Relaxed crystal structures

PdSnF8 (C2/m), relaxed in r2SCAN+rVV10:
{"group": "C2/m", "cell": {"a": 9.501, "b": 5.548, "c": 4.717, "beta": 90.38}, "sites": [["Pd", "2a", 0, 0, 0], ["Sn", "2d", 0, 0.5, 0.5], ["F", "4i", 0.1451, 0, 0.7277], ["F", "4i", 0.3363, 0, 0.2772], ["F", "8j", 0.0885, 0.2495, 0.2265]]}

PbSnF8 (P4/mmm), relaxed in r2SCAN+rVV10:
{"group": "P4/mmm", "cell": {"a": 4.173, "c": 7.701}, "sites": [["Sn", "1a", 0, 0, 0], ["Pb", "1d", 0.5, 0.5, 0.5], ["F", "2f", 0, 0.5, 0], ["F", "2e", 0, 0.5, 0.5], ["F", "2g", 0, 0, 0.2447], ["F", "2h", 0.5, 0.5, 0.2434]]}

AgSnF7 (P-1), relaxed in r2SCAN+rVV10:
{"group": "P-1", "cell": {"a": 4.028, "b": 7.286, "c": 4.815, "alpha": 80.83, "beta": 62.01, "gamma": 81.13}, "sites": [["Sn", "1a", 0, 0, 0], ["Ag", "1c", 0, 0.5, 0], ["F", "1d", 0.5, 0, 0], ["F", "2i", 0.8466, 0.2466, 0.1931], ["F", "2i", 0.8232, 0.865, 0.405], ["F", "2i", 0.4906, 0.5999, 0.2149]]}

SnF4 (I41/amd), relaxed in r2SCAN+rVV10:
{"group": "I4_1/amd", "origin": 1, "cell": {"a": 6.347, "c": 5.738}, "sites": [["Sn", "4a", 0, 0, 0], ["F", "16h", 0, 0.3078, 0.9307]]}

PbSnF6 (R-3), relaxed in r2SCAN+rVV10:
{"group": "R-3", "cell": {"a": 7.144, "c": 7.13}, "sites": [["Sn", "3a", 0, 0, 0], ["Pb", "3b", 0, 0, 0.5], ["F", "18f", 0.1786, 0.2391, 0.1735]]}

PbSnF8 (I-4), relaxed in r2SCAN+rVV10:
{"group": "I-4", "cell": {"a": 4.934, "c": 9.976}, "sites": [["Sn", "2b", 0, 0, 0.5], ["Pb", "2d", 0, 0.5, 0.75], ["F", "8g", 0.2922, 0.1757, 0.0709], ["F", "8g", 0.7093, 0.3412, 0.1726]]}

PbSnF8 (Pmma), relaxed in r2SCAN+rVV10:
{"group": "Pmma", "cell": {"a": 6.475, "b": 6.5, "c": 5.813}, "sites": [["Sn", "2e", 0.25, 0, 0.1179], ["Pb", "2f", 0.25, 0.5, 0.3651], ["F", "4k", 0.25, 0.2993, 0.0424], ["F", "4k", 0.25, 0.1843, 0.4346], ["F", "4i", 0.5541, 0, 0.1924], ["F", "4j", 0.5631, 0.5, 0.3]]}
